Relaxed structures from a DFT study of CF3 adsorbed on a free monolayer of MoS2

They can include metastable forms and reference structures, such as a clean host or a free molecule. Learned potentials proposed many of the starting structures, and made any amorphous part.

A slab (CF3Mo16S32, net moment 1 μB), relaxed in r2SCAN+rVV10 with the first atom held:
52
Lattice="12.6927 0 0 -6.3464 10.9922 0 0 0 20" pbc="T T F"
S 1.587 0.916 5
S 4.76 0.916 5.001
S 7.932 0.916 5
S 11.106 0.916 4.999
S 0 3.664 5
S 3.173 3.664 5.001
S 6.346 3.664 5.001
S 9.519 3.664 5
S -1.587 6.412 5.001
S 1.586 6.411 5.001
S 4.759 6.411 5
S 7.933 6.411 5
S -3.173 9.16 5
S -0.001 9.16 5.001
S 3.172 9.159 4.999
S 6.347 9.159 4.999
Mo 0.001 1.832 6.555
Mo 3.173 1.832 6.557
Mo 6.346 1.832 6.557
Mo 9.518 1.832 6.555
Mo -1.587 4.579 6.556
Mo 1.586 4.58 6.556
Mo 4.76 4.58 6.557
Mo 7.933 4.58 6.556
Mo -3.174 7.328 6.556
Mo 0 7.328 6.556
Mo 3.173 7.327 6.555
Mo 6.346 7.327 6.555
Mo -4.76 10.076 6.555
Mo -1.587 10.076 6.556
Mo 1.586 10.076 6.555
Mo 4.76 10.076 6.554
S 1.586 0.915 8.112
S 4.759 0.916 8.112
S 7.933 0.915 8.112
S 11.106 0.916 8.108
S 0 3.663 8.111
S 3.173 3.664 8.112
S 6.346 3.664 8.112
S 9.519 3.663 8.111
S -1.587 6.412 8.111
S 1.587 6.412 8.111
S 4.759 6.412 8.112
S 7.932 6.412 8.111
S -3.174 9.16 8.111
S 0 9.16 8.111
S 3.173 9.16 8.108
S 6.346 9.16 8.108
C 4.771 10.079 10.844
F 4.773 8.822 11.246
F 3.683 10.708 11.247
F 5.861 10.709 11.241

A slab (CF3Mo16S32, net moment 1 μB), relaxed in r2SCAN+rVV10 with the first atom held:
52
Lattice="12.6927 0 0 -6.3464 10.9922 0 0 0 20" pbc="T T F"
S 1.587 0.916 5
S 4.76 0.916 5.001
S 7.932 0.916 5
S 11.106 0.916 4.999
S 0 3.664 5
S 3.173 3.663 5.001
S 6.346 3.663 5.001
S 9.519 3.664 5
S -1.587 6.411 5.001
S 1.586 6.411 5
S 4.76 6.41 5
S 7.933 6.411 5
S -3.173 9.16 5
S -0.001 9.16 5
S 3.172 9.159 4.999
S 6.347 9.159 4.999
Mo 0 1.832 6.555
Mo 3.173 1.831 6.557
Mo 6.346 1.831 6.557
Mo 9.518 1.832 6.555
Mo -1.587 4.579 6.556
Mo 1.586 4.579 6.556
Mo 4.759 4.579 6.557
Mo 7.933 4.579 6.556
Mo -3.174 7.328 6.556
Mo 0 7.328 6.556
Mo 3.173 7.327 6.555
Mo 6.346 7.327 6.555
Mo -4.76 10.076 6.555
Mo -1.587 10.076 6.556
Mo 1.586 10.076 6.555
Mo 4.76 10.075 6.554
S 1.586 0.915 8.112
S 4.76 0.915 8.112
S 7.933 0.915 8.112
S 11.106 0.915 8.108
S 0 3.663 8.111
S 3.173 3.663 8.112
S 6.346 3.663 8.112
S 9.519 3.663 8.111
S -1.587 6.412 8.111
S 1.587 6.412 8.111
S 4.76 6.412 8.112
S 7.932 6.412 8.111
S -3.174 9.16 8.111
S 0 9.16 8.111
S 3.173 9.159 8.108
S 6.346 9.159 8.108
C 4.763 10.065 10.844
F 4.764 8.806 11.241
F 3.676 10.694 11.25
F 5.854 10.692 11.244

A slab (CF3Mo16S32, net moment 1 μB), relaxed in r2SCAN+rVV10 with the first atom held:
52
Lattice="12.6927 0 0 -6.3464 10.9922 0 0 0 20" pbc="T T F"
S 1.587 0.916 5
S 4.76 0.916 4.997
S 7.935 0.916 4.997
S 11.108 0.916 5
S 0.001 3.664 5
S 3.174 3.664 5
S 6.348 3.664 4.998
S 9.521 3.664 4.999
S -1.585 6.411 4.997
S 1.587 6.411 4.998
S 4.761 6.412 4.998
S 7.934 6.412 4.998
S -3.172 9.161 4.997
S 0.001 9.16 4.998
S 3.175 9.161 4.998
S 6.347 9.16 5
Mo 0.001 1.832 6.556
Mo 3.175 1.832 6.555
Mo 6.348 1.83 6.551
Mo 9.52 1.832 6.555
Mo -1.586 4.58 6.555
Mo 1.588 4.58 6.555
Mo 4.761 4.58 6.555
Mo 7.934 4.58 6.555
Mo -3.171 7.329 6.551
Mo 0.001 7.328 6.553
Mo 3.173 7.329 6.552
Mo 6.348 7.328 6.555
Mo -4.759 10.076 6.555
Mo -1.585 10.076 6.553
Mo 1.588 10.076 6.553
Mo 4.761 10.076 6.555
S 1.588 0.916 8.11
S 4.762 0.915 8.109
S 7.933 0.915 8.109
S 11.107 0.916 8.11
S 0.001 3.665 8.11
S 3.175 3.664 8.111
S 6.348 3.661 8.107
S 9.521 3.664 8.111
S -1.585 6.413 8.109
S 1.588 6.413 8.109
S 4.759 6.413 8.107
S 7.937 6.413 8.106
S -3.171 9.16 8.109
S 0.001 9.16 8.108
S 3.174 9.16 8.109
S 6.348 9.16 8.111
C 6.367 5.5 10.778
F 5.28 4.872 11.184
F 7.457 4.872 11.175
F 6.368 6.758 11.177

A slab (CF3Mo16S32, net moment 1 μB), relaxed in r2SCAN+rVV10 with the first atom held:
52
Lattice="12.6927 0 0 -6.3464 10.9922 0 0 0 20" pbc="T T F"
S 1.587 0.916 5
S 4.76 0.916 5.001
S 7.933 0.916 5
S 11.106 0.915 5.001
S 0.001 3.663 5
S 3.174 3.663 5.002
S 6.346 3.663 5.002
S 9.519 3.663 5
S -1.586 6.411 4.999
S 1.588 6.411 5.001
S 4.76 6.411 5.002
S 7.933 6.411 5.001
S -3.173 9.159 4.999
S 0.001 9.159 4.999
S 3.174 9.159 5
S 6.346 9.159 5
Mo 0 1.831 6.556
Mo 3.174 1.831 6.557
Mo 6.347 1.831 6.557
Mo 9.52 1.831 6.556
Mo -1.586 4.579 6.554
Mo 1.587 4.58 6.557
Mo 4.76 4.579 6.558
Mo 7.934 4.58 6.557
Mo -3.173 7.327 6.555
Mo 0 7.327 6.555
Mo 3.173 7.327 6.557
Mo 6.347 7.327 6.557
Mo -4.76 10.076 6.554
Mo -1.586 10.075 6.555
Mo 1.587 10.076 6.554
Mo 4.76 10.075 6.556
S 1.587 0.915 8.111
S 4.76 0.914 8.112
S 7.933 0.915 8.111
S 11.107 0.915 8.111
S 0 3.663 8.111
S 3.173 3.663 8.112
S 6.347 3.663 8.112
S 9.521 3.663 8.111
S -1.586 6.41 8.108
S 1.585 6.412 8.113
S 4.76 6.412 8.112
S 7.935 6.412 8.113
S -3.174 9.16 8.108
S 0.001 9.16 8.108
S 3.173 9.16 8.111
S 6.347 9.16 8.111
F -2.675 7.623 11.139
F -0.496 7.612 11.143
F -1.576 9.505 11.138
C -1.583 8.247 11.541
